Relaxed structures from a DFT study of an adlayer of Cp on Hf/N-terminated HfN(100)

They can include metastable forms and reference structures, such as a clean host or a free molecule. Learned potentials proposed many of the starting structures, and made any amorphous part.

A slab (C15H15Hf60N60), relaxed in rev-vdW-DF2 with the first 60 atoms held:
150
Lattice="13.205 0 0 -6.2141 11.6514 0 0 0 25" pbc="T T F"
N 0.01 0 6
Hf 8.166 0.388 6
N 3.117 0.777 6
Hf 11.273 1.165 6
N 6.224 1.554 6
Hf 1.175 1.942 6
N 9.331 2.33 6
Hf 4.282 2.719 6
N -0.767 3.107 6
Hf 7.389 3.495 6
N 2.34 3.884 6
Hf 10.496 4.272 6
N 5.447 4.661 6
Hf 0.398 5.049 6
N 8.554 5.437 6
Hf 3.505 5.826 6
N -1.544 6.214 6
Hf 6.613 6.603 6
N 1.563 6.991 6
Hf -3.485 7.379 6
N 4.671 7.768 6
Hf -0.378 8.156 6
N 7.778 8.544 6
Hf 2.729 8.933 6
N -2.32 9.321 6
Hf 5.836 9.71 6
N 0.787 10.098 6
Hf -4.262 10.486 6
N 3.894 10.875 6
Hf -1.155 11.263 6
Hf 0.01 0 8.265
N 8.166 0.388 8.265
Hf 3.117 0.777 8.265
N 11.273 1.165 8.265
Hf 6.224 1.554 8.265
N 1.175 1.942 8.265
Hf 9.331 2.33 8.265
N 4.282 2.719 8.265
Hf -0.767 3.107 8.265
N 7.389 3.495 8.265
Hf 2.34 3.884 8.265
N 10.496 4.272 8.265
Hf 5.447 4.661 8.265
N 0.398 5.049 8.265
Hf 8.554 5.437 8.265
N 3.505 5.826 8.265
Hf -1.544 6.214 8.265
N 6.613 6.603 8.265
Hf 1.563 6.991 8.265
N -3.485 7.379 8.265
Hf 4.671 7.768 8.265
N -0.378 8.156 8.265
Hf 7.778 8.544 8.265
N 2.729 8.933 8.265
Hf -2.32 9.321 8.265
N 5.836 9.71 8.265
Hf 0.787 10.098 8.265
N -4.262 10.486 8.265
Hf 3.894 10.875 8.265
N -1.155 11.263 8.265
Hf 8.165 0.392 10.542
Hf 11.268 1.168 10.536
Hf 1.175 1.95 10.539
Hf 4.284 2.723 10.484
Hf 7.389 3.495 10.535
Hf 10.496 4.269 10.483
Hf 0.403 5.05 10.542
Hf 3.505 5.825 10.535
Hf 6.609 6.595 10.539
Hf -3.487 7.374 10.535
Hf -0.372 8.153 10.535
Hf 2.726 8.931 10.484
Hf 5.832 9.705 10.535
Hf -4.261 10.488 10.53
Hf -1.148 11.266 10.54
N 0.006 0.003 10.582
N 3.12 0.781 10.583
N 6.228 1.558 10.594
N 9.328 2.331 10.593
N -0.767 3.108 10.587
N 2.343 3.889 10.594
N 5.446 4.658 10.593
N 8.553 5.431 10.591
N -1.542 6.212 10.592
N 1.566 6.989 10.593
N 4.666 7.762 10.591
N 7.776 8.541 10.575
N -2.316 9.319 10.582
N 0.788 10.098 10.587
N 3.892 10.875 10.592
N 4.28 2.715 12.646
N 10.5 4.275 12.643
N 2.732 8.937 12.644
Hf 0.015 0.003 12.724
Hf 7.771 8.534 12.723
Hf -2.32 9.326 12.724
Hf 3.127 0.794 12.753
N 11.272 1.155 12.835
Hf 6.202 1.557 12.774
Hf 9.347 2.349 12.786
Hf -0.783 3.123 12.769
N 7.389 3.495 12.804
Hf 2.354 3.866 12.776
Hf 5.438 4.644 12.788
Hf 8.574 5.427 12.771
N 3.504 5.825 12.804
Hf -1.554 6.192 12.766
Hf 1.571 7.013 12.787
N -3.488 7.385 12.839
Hf 4.652 7.78 12.769
N -0.388 8.149 12.834
N 5.842 9.71 12.84
Hf 0.809 10.091 12.772
Hf 3.88 10.857 12.766
N 8.164 0.407 12.851
N 1.164 1.942 12.853
N 0.416 5.056 12.851
N 6.607 6.593 12.884
N -4.262 10.486 12.86
N -1.15 11.253 12.854
C 9.789 3.209 15.334
C 4.957 3.885 15.323
C 2.035 7.842 15.333
C 5.527 2.577 15.383
C 11.213 3.273 15.384
C 3.536 3.737 15.379
C 9.294 4.549 15.367
C -1.615 4.64 15.441
C -2.797 5.426 15.432
C 3.459 7.944 15.383
C 1.505 9.167 15.371
C 3.798 9.32 15.446
C 2.594 10.074 15.438
C 4.469 1.638 15.462
H 9.194 2.315 15.55
C 3.241 2.353 15.46
H 6.588 2.363 15.539
H 11.874 2.418 15.541
H 2.828 4.554 15.543
H 5.499 4.812 15.541
H 8.25 4.827 15.544
H 1.46 6.934 15.549
H 4.143 7.108 15.549
H 0.452 9.415 15.535
H 4.583 0.564 15.608
H 2.25 1.923 15.607
H -0.6 5.012 15.582
H -2.85 6.507 15.574
H 4.803 9.72 15.59
H 2.512 11.152 15.581

A slab (C15H15Hf60N60), relaxed in rev-vdW-DF2 with the first 60 atoms held:
150
Lattice="13.205 0 0 -6.2141 11.6514 0 0 0 25" pbc="T T F"
N 0.01 0 6
Hf 8.166 0.388 6
N 3.117 0.777 6
Hf 11.273 1.165 6
N 6.224 1.554 6
Hf 1.175 1.942 6
N 9.331 2.33 6
Hf 4.282 2.719 6
N -0.767 3.107 6
Hf 7.389 3.495 6
N 2.34 3.884 6
Hf 10.496 4.272 6
N 5.447 4.661 6
Hf 0.398 5.049 6
N 8.554 5.437 6
Hf 3.505 5.826 6
N -1.544 6.214 6
Hf 6.613 6.603 6
N 1.563 6.991 6
Hf -3.485 7.379 6
N 4.671 7.768 6
Hf -0.378 8.156 6
N 7.778 8.544 6
Hf 2.729 8.933 6
N -2.32 9.321 6
Hf 5.836 9.71 6
N 0.787 10.098 6
Hf -4.262 10.486 6
N 3.894 10.875 6
Hf -1.155 11.263 6
Hf 0.01 0 8.265
N 8.166 0.388 8.265
Hf 3.117 0.777 8.265
N 11.273 1.165 8.265
Hf 6.224 1.554 8.265
N 1.175 1.942 8.265
Hf 9.331 2.33 8.265
N 4.282 2.719 8.265
Hf -0.767 3.107 8.265
N 7.389 3.495 8.265
Hf 2.34 3.884 8.265
N 10.496 4.272 8.265
Hf 5.447 4.661 8.265
N 0.398 5.049 8.265
Hf 8.554 5.437 8.265
N 3.505 5.826 8.265
Hf -1.544 6.214 8.265
N 6.613 6.603 8.265
Hf 1.563 6.991 8.265
N -3.485 7.379 8.265
Hf 4.671 7.768 8.265
N -0.378 8.156 8.265
Hf 7.778 8.544 8.265
N 2.729 8.933 8.265
Hf -2.32 9.321 8.265
N 5.836 9.71 8.265
Hf 0.787 10.098 8.265
N -4.262 10.486 8.265
Hf 3.894 10.875 8.265
N -1.155 11.263 8.265
Hf 8.168 0.391 10.53
Hf 11.28 1.169 10.539
Hf 1.174 1.946 10.542
Hf 4.277 2.722 10.535
Hf 7.389 3.503 10.539
Hf 10.499 4.276 10.483
Hf 0.398 5.048 10.535
Hf 3.505 5.823 10.484
Hf 6.617 6.604 10.542
Hf -3.485 7.379 10.535
Hf -0.383 8.149 10.539
Hf 2.727 8.927 10.534
Hf 5.841 9.706 10.536
Hf -4.264 10.484 10.484
Hf -1.16 11.258 10.535
N 0.011 0.001 10.588
N 3.115 0.777 10.592
N 6.221 1.556 10.582
N 9.334 2.335 10.583
N -0.763 3.112 10.594
N 2.338 3.885 10.595
N 5.447 4.662 10.587
N 8.557 5.443 10.593
N -1.544 6.212 10.593
N 1.562 6.984 10.591
N 4.672 7.766 10.591
N 7.78 8.542 10.594
N -2.325 9.316 10.591
N 0.785 10.095 10.575
N 3.898 10.873 10.581
N 10.494 4.269 12.645
N 3.51 5.828 12.644
N -4.262 10.491 12.644
Hf 6.229 1.556 12.723
Hf 0.781 10.088 12.722
Hf 3.895 10.88 12.722
Hf 3.103 0.758 12.768
Hf 9.342 2.348 12.754
N 4.281 2.708 12.835
Hf -0.789 3.111 12.777
Hf 2.356 3.902 12.788
Hf 5.431 4.676 12.769
N 0.399 5.048 12.804
Hf 8.569 5.419 12.773
Hf -1.553 6.197 12.788
Hf 1.585 6.981 12.772
N -3.486 7.378 12.805
Hf 4.661 7.747 12.766
Hf 7.787 8.567 12.787
N 2.727 8.939 12.838
Hf -2.338 9.334 12.772
N 5.827 9.703 12.835
N -1.148 11.264 12.838
Hf -6.182 11.644 12.769
N 8.167 0.389 12.86
N 11.278 1.155 12.852
N 1.173 1.961 12.851
N 7.379 3.495 12.853
N 6.63 6.61 12.851
N -0.383 8.147 12.884
C 2.777 4.776 15.339
C -1.996 5.388 15.325
C -4.84 9.351 15.339
C 10.648 3.157 15.446
C -1.467 4.061 15.37
C 4.201 4.816 15.39
C 9.786 5.286 15.383
C 2.304 6.125 15.364
C 4.602 6.177 15.44
C 3.433 6.983 15.426
C -3.428 9.571 15.364
C -5.477 10.626 15.39
C -3.204 10.972 15.427
C -4.467 11.621 15.441
H -0.416 3.812 15.539
C 9.445 3.912 15.453
H 9.105 6.126 15.544
H -1.424 6.297 15.542
H 1.265 6.421 15.542
H -2.677 8.795 15.544
H 6.659 10.787 15.549
H 1.579 1.038 15.581
H 10.728 2.079 15.589
H 8.44 3.514 15.597
H 2.167 3.893 15.557
H 4.848 3.95 15.551
H 5.624 6.532 15.579
H 3.397 8.065 15.565
H 7.875 8.396 15.556
H -2.234 11.451 15.567

A slab (C15H15Hf60N60), relaxed in rev-vdW-DF2 with the first 60 atoms held:
150
Lattice="13.205 0 0 -6.2141 11.6514 0 0 0 25" pbc="T T F"
N 0.01 0 6
Hf 8.166 0.388 6
N 3.117 0.777 6
Hf 11.273 1.165 6
N 6.224 1.554 6
Hf 1.175 1.942 6
N 9.331 2.33 6
Hf 4.282 2.719 6
N -0.767 3.107 6
Hf 7.389 3.495 6
N 2.34 3.884 6
Hf 10.496 4.272 6
N 5.447 4.661 6
Hf 0.398 5.049 6
N 8.554 5.437 6
Hf 3.505 5.826 6
N -1.544 6.214 6
Hf 6.613 6.603 6
N 1.563 6.991 6
Hf -3.485 7.379 6
N 4.671 7.768 6
Hf -0.378 8.156 6
N 7.778 8.544 6
Hf 2.729 8.933 6
N -2.32 9.321 6
Hf 5.836 9.71 6
N 0.787 10.098 6
Hf -4.262 10.486 6
N 3.894 10.875 6
Hf -1.155 11.263 6
Hf 0.01 0 8.265
N 8.166 0.388 8.265
Hf 3.117 0.777 8.265
N 11.273 1.165 8.265
Hf 6.224 1.554 8.265
N 1.175 1.942 8.265
Hf 9.331 2.33 8.265
N 4.282 2.719 8.265
Hf -0.767 3.107 8.265
N 7.389 3.495 8.265
Hf 2.34 3.884 8.265
N 10.496 4.272 8.265
Hf 5.447 4.661 8.265
N 0.398 5.049 8.265
Hf 8.554 5.437 8.265
N 3.505 5.826 8.265
Hf -1.544 6.214 8.265
N 6.613 6.603 8.265
Hf 1.563 6.991 8.265
N -3.485 7.379 8.265
Hf 4.671 7.768 8.265
N -0.378 8.156 8.265
Hf 7.778 8.544 8.265
N 2.729 8.933 8.265
Hf -2.32 9.321 8.265
N 5.836 9.71 8.265
Hf 0.787 10.098 8.265
N -4.262 10.486 8.265
Hf 3.894 10.875 8.265
N -1.155 11.263 8.265
Hf 8.164 0.384 10.483
Hf 11.273 1.157 10.54
Hf 1.181 1.939 10.536
Hf 4.283 2.715 10.54
Hf 7.381 3.492 10.54
Hf 10.494 4.269 10.53
Hf 0.403 5.051 10.534
Hf 3.508 5.825 10.483
Hf 6.607 6.604 10.535
Hf -3.484 7.384 10.535
Hf -0.375 8.163 10.538
Hf 2.728 8.934 10.536
Hf 5.832 9.71 10.543
Hf -4.261 10.489 10.483
Hf -1.154 11.263 10.535
N 0.011 -0.001 10.587
N 3.12 0.776 10.594
N 6.22 1.549 10.595
N 9.328 2.325 10.584
N -0.763 3.104 10.583
N 2.343 3.882 10.593
N 5.445 4.659 10.587
N 8.55 5.438 10.582
N -1.542 6.216 10.574
N 1.567 6.995 10.591
N 4.669 7.768 10.593
N 7.776 8.545 10.591
N -2.319 9.327 10.59
N 0.788 10.1 10.592
N 3.892 10.87 10.593
N 8.168 0.391 12.645
N 3.5 5.827 12.643
N -4.264 10.482 12.644
Hf -0.771 3.104 12.725
Hf 8.553 5.432 12.725
Hf -1.538 6.224 12.722
Hf 3.102 0.757 12.787
Hf 6.246 1.548 12.775
N 1.178 1.953 12.834
Hf 9.321 2.311 12.756
N 4.285 2.699 12.848
Hf 2.354 3.903 12.775
Hf 5.425 4.668 12.777
N 0.391 5.046 12.837
N 6.621 6.606 12.837
Hf 1.581 6.978 12.764
N -3.484 7.372 12.84
Hf 4.662 7.747 12.777
Hf 7.788 8.565 12.763
N 2.73 8.932 12.809
Hf -2.34 9.33 12.77
Hf 0.797 10.113 12.786
Hf 3.881 10.891 12.776
N -1.155 11.263 12.804
Hf -6.188 11.634 12.771
N 11.285 1.165 12.853
N 7.381 3.505 12.851
N 10.495 4.271 12.86
N -0.375 8.164 12.885
N 5.821 9.702 12.854
C 4.596 5.254 15.343
C 1.287 10.908 15.329
C -3.6 11.6 15.332
C 6.927 0.563 15.379
C 9.214 0.793 15.449
C 7.985 1.506 15.45
C 3.318 4.624 15.386
C 2.328 5.64 15.437
C 4.386 6.665 15.367
C 2.984 6.898 15.425
C -4.094 9.353 15.443
C -5.319 10.072 15.44
C -3.032 10.291 15.378
C 2.707 11.059 15.378
C -5.02 11.457 15.375
H 0.487 0.623 15.538
H 5.868 0.776 15.542
H 3.148 3.556 15.547
H 5.551 4.756 15.543
H 5.167 7.41 15.547
H 0.748 9.978 15.545
H -1.974 10.072 15.544
H 3.42 10.247 15.544
H 3.156 0.875 15.551
H 10.205 1.224 15.593
H 7.869 2.581 15.592
H 1.259 5.477 15.574
H 2.509 7.869 15.572
H -3.982 8.277 15.584
H 6.891 9.646 15.583

A slab (C20H20Hf60N60), relaxed in rev-vdW-DF2 with the first 60 atoms held:
160
Lattice="13.205 0 0 -6.2141 11.6514 0 0 0 25" pbc="T T F"
N 0.01 0 6
Hf 8.166 0.388 6
N 3.117 0.777 6
Hf 11.273 1.165 6
N 6.224 1.554 6
Hf 1.175 1.942 6
N 9.331 2.33 6
Hf 4.282 2.719 6
N -0.767 3.107 6
Hf 7.389 3.495 6
N 2.34 3.884 6
Hf 10.496 4.272 6
N 5.447 4.661 6
Hf 0.398 5.049 6
N 8.554 5.437 6
Hf 3.505 5.826 6
N -1.544 6.214 6
Hf 6.613 6.603 6
N 1.563 6.991 6
Hf -3.485 7.379 6
N 4.671 7.768 6
Hf -0.378 8.156 6
N 7.778 8.544 6
Hf 2.729 8.933 6
N -2.32 9.321 6
Hf 5.836 9.71 6
N 0.787 10.098 6
Hf -4.262 10.486 6
N 3.894 10.875 6
Hf -1.155 11.263 6
Hf 0.01 0 8.265
N 8.166 0.388 8.265
Hf 3.117 0.777 8.265
N 11.273 1.165 8.265
Hf 6.224 1.554 8.265
N 1.175 1.942 8.265
Hf 9.331 2.33 8.265
N 4.282 2.719 8.265
Hf -0.767 3.107 8.265
N 7.389 3.495 8.265
Hf 2.34 3.884 8.265
N 10.496 4.272 8.265
Hf 5.447 4.661 8.265
N 0.398 5.049 8.265
Hf 8.554 5.437 8.265
N 3.505 5.826 8.265
Hf -1.544 6.214 8.265
N 6.613 6.603 8.265
Hf 1.563 6.991 8.265
N -3.485 7.379 8.265
Hf 4.671 7.768 8.265
N -0.378 8.156 8.265
Hf 7.778 8.544 8.265
N 2.729 8.933 8.265
Hf -2.32 9.321 8.265
N 5.836 9.71 8.265
Hf 0.787 10.098 8.265
N -4.262 10.486 8.265
Hf 3.894 10.875 8.265
N -1.155 11.263 8.265
Hf 8.165 0.38 10.492
Hf 11.275 1.158 10.546
Hf 1.175 1.944 10.54
Hf 4.282 2.716 10.54
Hf 7.387 3.503 10.546
Hf 10.497 4.28 10.491
Hf 0.395 5.052 10.531
Hf 3.508 5.821 10.482
Hf 6.619 6.599 10.542
Hf -3.482 7.376 10.529
Hf -0.378 8.156 10.542
Hf 2.725 8.935 10.529
Hf 5.829 9.713 10.542
Hf -4.265 10.49 10.482
Hf -1.152 11.26 10.531
N 0.009 0.002 10.589
N 3.119 0.775 10.594
N 6.225 1.552 10.599
N 9.331 2.33 10.596
N -0.768 3.108 10.598
N 2.338 3.885 10.594
N 5.448 4.659 10.589
N 8.559 5.44 10.599
N -1.543 6.218 10.588
N 1.566 6.99 10.594
N 4.67 7.768 10.596
N 7.778 8.544 10.596
N -2.322 9.322 10.594
N 0.787 10.094 10.587
N 3.889 10.871 10.6
N 3.514 5.823 12.641
N -4.27 10.487 12.641
N 8.162 0.395 12.675
N 10.501 4.266 12.673
Hf 3.099 0.762 12.781
Hf 6.246 1.543 12.765
N 1.173 1.96 12.846
Hf 9.331 2.33 12.758
N 4.284 2.699 12.845
Hf -0.788 3.116 12.764
Hf 2.358 3.898 12.781
Hf 5.434 4.669 12.773
N 0.402 5.05 12.799
Hf 8.577 5.423 12.794
Hf -1.547 6.211 12.801
Hf 1.584 6.974 12.768
N -3.489 7.395 12.782
Hf 4.667 7.744 12.767
Hf 7.781 8.567 12.768
N 2.732 8.915 12.782
Hf -2.341 9.338 12.769
Hf 0.791 10.1 12.802
Hf 3.871 10.889 12.793
N -1.159 11.261 12.799
Hf -6.191 11.642 12.773
N 11.272 1.166 12.866
N 7.391 3.494 12.866
N 6.633 6.606 12.852
N -0.378 8.156 12.884
N 5.815 9.705 12.852
C 2.695 4.869 15.349
C -2.218 5.909 15.307
C 1.437 10.402 15.305
C -3.466 11.448 15.348
C 4.111 4.729 15.398
C 9.641 5.399 15.363
C 4.683 6.026 15.433
C 2.394 6.265 15.358
C 3.626 6.975 15.409
C -4.353 9.323 15.41
C -3.137 10.059 15.358
C -5.43 10.25 15.434
C 2.79 10.894 15.364
C -4.885 11.559 15.396
H 0.775 0.838 15.541
H 4.646 3.787 15.539
C 9.718 4.001 15.546
C -1.342 4.802 15.461
H 8.746 6.005 15.534
H -1.938 6.956 15.454
H 1.143 9.36 15.456
H 3.677 10.274 15.529
C 0.577 11.522 15.464
H 3.45 0.613 15.552
C 8.947 0.64 15.553
C 7.584 1.034 15.591
C 11.086 3.625 15.584
H 1.976 4.067 15.552
H -0.26 4.864 15.564
H 5.739 6.255 15.571
H 1.407 6.694 15.564
H 3.723 8.048 15.581
H 8.776 8.248 15.578
H -2.141 9.65 15.562
H 6.723 10 15.571
H -0.506 11.475 15.567
H 9.811 1.278 15.728
H 8.863 3.351 15.721
H 7.205 2.035 15.804
H 11.478 2.629 15.795

A slab (C20H20Hf60N60), relaxed in rev-vdW-DF2 with the first 60 atoms held:
160
Lattice="13.205 0 0 -6.2141 11.6514 0 0 0 25" pbc="T T F"
N 0.01 0 6
Hf 8.166 0.388 6
N 3.117 0.777 6
Hf 11.273 1.165 6
N 6.224 1.554 6
Hf 1.175 1.942 6
N 9.331 2.33 6
Hf 4.282 2.719 6
N -0.767 3.107 6
Hf 7.389 3.495 6
N 2.34 3.884 6
Hf 10.496 4.272 6
N 5.447 4.661 6
Hf 0.398 5.049 6
N 8.554 5.437 6
Hf 3.505 5.826 6
N -1.544 6.214 6
Hf 6.613 6.603 6
N 1.563 6.991 6
Hf -3.485 7.379 6
N 4.671 7.768 6
Hf -0.378 8.156 6
N 7.778 8.544 6
Hf 2.729 8.933 6
N -2.32 9.321 6
Hf 5.836 9.71 6
N 0.787 10.098 6
Hf -4.262 10.486 6
N 3.894 10.875 6
Hf -1.155 11.263 6
Hf 0.01 0 8.265
N 8.166 0.388 8.265
Hf 3.117 0.777 8.265
N 11.273 1.165 8.265
Hf 6.224 1.554 8.265
N 1.175 1.942 8.265
Hf 9.331 2.33 8.265
N 4.282 2.719 8.265
Hf -0.767 3.107 8.265
N 7.389 3.495 8.265
Hf 2.34 3.884 8.265
N 10.496 4.272 8.265
Hf 5.447 4.661 8.265
N 0.398 5.049 8.265
Hf 8.554 5.437 8.265
N 3.505 5.826 8.265
Hf -1.544 6.214 8.265
N 6.613 6.603 8.265
Hf 1.563 6.991 8.265
N -3.485 7.379 8.265
Hf 4.671 7.768 8.265
N -0.378 8.156 8.265
Hf 7.778 8.544 8.265
N 2.729 8.933 8.265
Hf -2.32 9.321 8.265
N 5.836 9.71 8.265
Hf 0.787 10.098 8.265
N -4.262 10.486 8.265
Hf 3.894 10.875 8.265
N -1.155 11.263 8.265
Hf 8.165 0.38 10.492
Hf 11.275 1.157 10.546
Hf 1.176 1.944 10.54
Hf 4.282 2.716 10.54
Hf 7.387 3.503 10.546
Hf 10.497 4.28 10.492
Hf 0.395 5.052 10.531
Hf 3.508 5.822 10.482
Hf 6.619 6.599 10.542
Hf -3.482 7.376 10.529
Hf -0.378 8.156 10.542
Hf 2.725 8.935 10.529
Hf 5.829 9.713 10.542
Hf -4.265 10.49 10.482
Hf -1.152 11.26 10.531
N 0.009 0.002 10.589
N 3.119 0.775 10.594
N 6.225 1.553 10.598
N 9.331 2.33 10.596
N -0.768 3.108 10.598
N 2.338 3.885 10.594
N 5.448 4.659 10.589
N 8.559 5.441 10.599
N -1.544 6.218 10.588
N 1.566 6.99 10.594
N 4.67 7.767 10.596
N 7.778 8.544 10.596
N -2.322 9.322 10.594
N 0.787 10.094 10.588
N 3.889 10.871 10.599
N 3.513 5.823 12.641
N -4.27 10.488 12.641
N 8.161 0.394 12.674
N 10.501 4.266 12.675
Hf 3.099 0.763 12.78
Hf 6.246 1.544 12.763
N 1.173 1.96 12.846
Hf 9.331 2.33 12.758
N 4.284 2.7 12.846
Hf -0.788 3.116 12.762
Hf 2.358 3.898 12.781
Hf 5.434 4.669 12.772
N 0.401 5.05 12.801
Hf 8.577 5.423 12.797
Hf -1.548 6.211 12.8
Hf 1.584 6.973 12.77
N -3.49 7.397 12.778
Hf 4.667 7.744 12.768
Hf 7.781 8.568 12.768
N 2.733 8.915 12.78
Hf -2.341 9.338 12.769
Hf 0.791 10.1 12.801
Hf 3.871 10.889 12.795
N -1.158 11.261 12.8
Hf -6.191 11.642 12.772
N 11.272 1.166 12.867
N 7.391 3.494 12.866
N 6.633 6.606 12.852
N -0.379 8.156 12.885
N 5.815 9.705 12.852
C 2.679 4.88 15.349
C -2.253 5.931 15.307
C 1.479 10.39 15.307
C -3.44 11.43 15.349
C 4.095 4.737 15.402
C 9.608 5.412 15.354
C 4.669 6.034 15.436
C 2.38 6.277 15.354
H -1.982 6.981 15.444
C 3.614 6.985 15.407
C -4.368 9.323 15.407
C -3.137 10.035 15.353
C -5.425 10.27 15.436
C 2.823 10.906 15.358
C -4.856 11.568 15.402
H 3.492 0.581 15.548
C 8.954 0.652 15.547
H 0.823 0.857 15.544
H 4.627 3.795 15.544
C 9.695 4.015 15.548
H 1.957 4.08 15.548
C -1.37 4.832 15.471
H 8.709 6.012 15.527
H 1.205 9.342 15.45
H 3.721 10.303 15.529
C 0.599 11.493 15.467
C 7.586 1.021 15.59
C 11.065 3.65 15.596
H -0.289 4.902 15.578
H 5.726 6.261 15.577
H 1.394 6.708 15.561
H 3.713 8.059 15.577
H 8.741 8.249 15.576
H -2.149 9.607 15.56
H 6.723 10.04 15.576
H -0.482 11.426 15.573
H 9.807 1.305 15.718
H 8.844 3.361 15.72
H 7.189 2.015 15.803
H 11.463 2.658 15.811

A slab (C20H20Hf60N60), relaxed in rev-vdW-DF2 with the first 60 atoms held:
160
Lattice="13.205 0 0 -6.2141 11.6514 0 0 0 25" pbc="T T F"
N 0.01 0 6
Hf 8.166 0.388 6
N 3.117 0.777 6
Hf 11.273 1.165 6
N 6.224 1.554 6
Hf 1.175 1.942 6
N 9.331 2.33 6
Hf 4.282 2.719 6
N -0.767 3.107 6
Hf 7.389 3.495 6
N 2.34 3.884 6
Hf 10.496 4.272 6
N 5.447 4.661 6
Hf 0.398 5.049 6
N 8.554 5.437 6
Hf 3.505 5.826 6
N -1.544 6.214 6
Hf 6.613 6.603 6
N 1.563 6.991 6
Hf -3.485 7.379 6
N 4.671 7.768 6
Hf -0.378 8.156 6
N 7.778 8.544 6
Hf 2.729 8.933 6
N -2.32 9.321 6
Hf 5.836 9.71 6
N 0.787 10.098 6
Hf -4.262 10.486 6
N 3.894 10.875 6
Hf -1.155 11.263 6
Hf 0.01 0 8.265
N 8.166 0.388 8.265
Hf 3.117 0.777 8.265
N 11.273 1.165 8.265
Hf 6.224 1.554 8.265
N 1.175 1.942 8.265
Hf 9.331 2.33 8.265
N 4.282 2.719 8.265
Hf -0.767 3.107 8.265
N 7.389 3.495 8.265
Hf 2.34 3.884 8.265
N 10.496 4.272 8.265
Hf 5.447 4.661 8.265
N 0.398 5.049 8.265
Hf 8.554 5.437 8.265
N 3.505 5.826 8.265
Hf -1.544 6.214 8.265
N 6.613 6.603 8.265
Hf 1.563 6.991 8.265
N -3.485 7.379 8.265
Hf 4.671 7.768 8.265
N -0.378 8.156 8.265
Hf 7.778 8.544 8.265
N 2.729 8.933 8.265
Hf -2.32 9.321 8.265
N 5.836 9.71 8.265
Hf 0.787 10.098 8.265
N -4.262 10.486 8.265
Hf 3.894 10.875 8.265
N -1.155 11.263 8.265
Hf 8.17 0.387 10.529
Hf 11.266 1.161 10.491
Hf 1.183 1.944 10.546
Hf 4.276 2.723 10.542
Hf 7.396 3.492 10.542
Hf 10.489 4.271 10.546
Hf 0.405 5.054 10.492
Hf 3.502 5.828 10.529
Hf 6.617 6.602 10.482
Hf -3.483 7.381 10.54
Hf -0.374 8.155 10.531
Hf 2.729 8.933 10.542
Hf 5.832 9.711 10.531
Hf -4.264 10.485 10.54
Hf -1.16 11.264 10.482
N 0.009 0.001 10.598
N 3.115 0.777 10.589
N 6.225 1.553 10.596
N 9.331 2.325 10.599
N -0.767 3.107 10.596
N 2.341 3.89 10.599
N 5.447 4.661 10.596
N 8.556 5.438 10.589
N -1.542 6.214 10.599
N 1.567 6.993 10.587
N 4.673 7.766 10.594
N 7.776 8.546 10.594
N -2.318 9.32 10.594
N 0.785 10.1 10.594
N 3.89 10.873 10.588
N 6.618 6.597 12.641
N -1.16 11.27 12.641
N 11.281 1.164 12.673
N 0.391 5.05 12.674
Hf -0.008 0.015 12.763
N 8.15 0.384 12.78
Hf 3.131 0.77 12.772
Hf 6.206 1.54 12.767
Hf 9.354 2.318 12.795
Hf -0.767 3.107 12.758
Hf 2.317 3.897 12.794
Hf 5.466 4.675 12.767
Hf 8.54 5.445 12.772
N 3.522 5.831 12.781
Hf -1.524 6.2 12.765
Hf 1.563 6.986 12.801
N -3.468 7.387 12.846
Hf 4.696 7.758 12.769
N -0.378 8.16 12.799
Hf 7.774 8.523 12.781
Hf -2.316 9.344 12.781
N 5.836 9.707 12.8
Hf 0.762 10.109 12.769
N -4.279 10.479 12.846
Hf 3.895 10.88 12.8
N 1.174 1.943 12.866
N 4.277 2.739 12.852
N 7.395 3.476 12.853
N 10.498 4.272 12.866
N 2.729 8.933 12.884
C 1.611 6.265 15.305
C 7.076 7.773 15.347
C -1.634 10.107 15.346
C 3.833 11.627 15.308
C 6.055 0.224 15.411
C 4.736 0.75 15.436
C 9.867 1.404 15.358
C 1.805 4.838 15.364
C 6.958 5.476 15.438
C 5.631 5.98 15.41
C 7.85 6.578 15.401
C 5.697 7.4 15.355
C -0.25 10.457 15.357
C -2.388 11.314 15.397
H 8.912 1.911 15.531
C 11.138 1.992 15.544
H 2.766 4.341 15.529
C 0.22 6.506 15.464
H 8.931 6.535 15.544
H 2.398 7.01 15.452
H 7.459 8.779 15.548
H 3.039 10.89 15.451
H -3.469 11.375 15.543
C 5.221 11.372 15.465
H 6.974 0.787 15.578
C 12.11 0.959 15.586
H 4.472 1.799 15.576
C 0.541 4.239 15.553
H 7.239 4.432 15.579
C -0.441 5.262 15.591
H 4.722 5.402 15.579
H -0.243 7.486 15.566
H 4.864 8.081 15.559
H -2.034 9.108 15.55
H 0.573 9.762 15.559
H 5.673 10.388 15.57
H 11.311 3.051 15.715
H 0.379 3.178 15.727
H -0.031 1.08 15.797
H -1.504 5.133 15.804
